Relaxed surfaces of Co10Al12Li7Sr (Amm2)

Miller indices refer to the conventional cell with roughly a = 4.0 Å, b = 4.0 Å, c = 54.3 Å. A slab's termination, or an adsorbate's site, needn't be the most stable one. Unless it was free, the lattice is the bulk crystal's, which may come from another functional.

A (001) slab (24 Al, 20 Co, 14 Li and 2 Sr atoms, net moment 0.5 μB), relaxed in r2SCAN with the first 50 atoms held:
60
Lattice="4.0229 0 0 0 4.0226 0 0 0 67.724" pbc="T T F"
Al 0 0 14.031
Al 2.011 2.011 14.059
Co 2.011 0 15.435
Co 0 2.011 15.434
Al 0 0 16.84
Al 2.011 2.011 16.844
Co 2.011 0 18.275
Co 0 2.011 18.274
Al 0 0 19.682
Al 2.011 2.011 19.683
Co 2.011 0 21.083
Co 0 2.011 21.083
Al 0 0 22.485
Al 2.011 2.011 22.485
Co 2.011 0 23.892
Co 0 2.011 23.891
Al 0 0 25.316
Al 2.011 2.011 25.316
Co 2.011 0 26.73
Co 0 2.011 26.729
Al 0 0 28.107
Al 2.011 2.011 28.107
Li 2.011 0 29.999
Li 0 2.011 30.039
Li 0 0 32.298
Li 2.011 2.011 32.296
Sr 0 2.011 35.426
Li 2.011 0 37.719
Li 0 0 39.837
Li 2.011 2.011 39.833
Al 2.011 0 41.757
Al 0 2.011 41.786
Co 0 0 43.161
Co 2.011 2.011 43.16
Al 2.011 0 44.567
Al 0 2.011 44.57
Co 0 0 46.002
Co 2.011 2.011 46.001
Al 2.011 0 47.409
Al 0 2.011 47.409
Co 0 0 48.81
Co 2.011 2.011 48.809
Al 2.011 0 50.211
Al 0 2.011 50.211
Co 0 0 51.618
Co 2.011 2.011 51.617
Al 2.011 0 53.043
Al 0 2.011 53.043
Co 0 0 54.456
Co 2.011 2.011 54.455
Sr 2.011 2.011 7.902
Li 0 0 10.016
Li 2.011 0 12.102
Li 0 2.011 12.101
Al 2.011 0 55.839
Al 0 2.011 55.839
Li 0 0 57.805
Li 2.011 2.011 57.806
Li 2.011 0 60.056
Li 0 2.011 60.053

A (001) slab (24 Al, 20 Co, 14 Li and 2 Sr atoms, net moment 0.8 μB), relaxed in r2SCAN with the first 52 atoms held:
60
Lattice="4.0229 0 0 0 4.0226 0 0 0 68.7387" pbc="T T F"
Al 0 0 12.434
Al 2.011 2.011 12.437
Co 2.011 0 13.869
Co 0 2.011 13.868
Al 0 0 15.276
Al 2.011 2.011 15.276
Co 2.011 0 16.677
Co 0 2.011 16.676
Al 0 0 18.078
Al 2.011 2.011 18.078
Co 2.011 0 19.485
Co 0 2.011 19.484
Al 0 0 20.91
Al 2.011 2.011 20.91
Co 2.011 0 22.323
Co 0 2.011 22.322
Al 0 0 23.7
Al 2.011 2.011 23.7
Li 2.011 0 25.593
Li 0 2.011 25.632
Li 0 0 27.891
Li 2.011 2.011 27.89
Sr 0 2.011 31.02
Li 2.011 0 33.312
Li 0 0 35.43
Li 2.011 2.011 35.426
Al 2.011 0 37.35
Al 0 2.011 37.379
Co 0 0 38.755
Co 2.011 2.011 38.754
Al 2.011 0 40.16
Al 0 2.011 40.164
Co 0 0 41.595
Co 2.011 2.011 41.594
Al 2.011 0 43.002
Al 0 2.011 43.003
Co 0 0 44.403
Co 2.011 2.011 44.403
Al 2.011 0 45.804
Al 0 2.011 45.804
Co 0 0 47.211
Co 2.011 2.011 47.21
Al 2.011 0 48.636
Al 0 2.011 48.636
Co 0 0 50.05
Co 2.011 2.011 50.048
Al 2.011 0 51.426
Al 0 2.011 51.426
Li 0 0 53.319
Li 2.011 2.011 53.359
Li 2.011 0 55.617
Li 0 2.011 55.616
Li 2.011 0 7.705
Li 0 2.011 7.703
Al 0 0 9.618
Al 2.011 2.011 9.619
Co 2.011 0 11.036
Co 0 2.011 11.036
Sr 2.011 2.011 58.658
Li 0 0 61.204
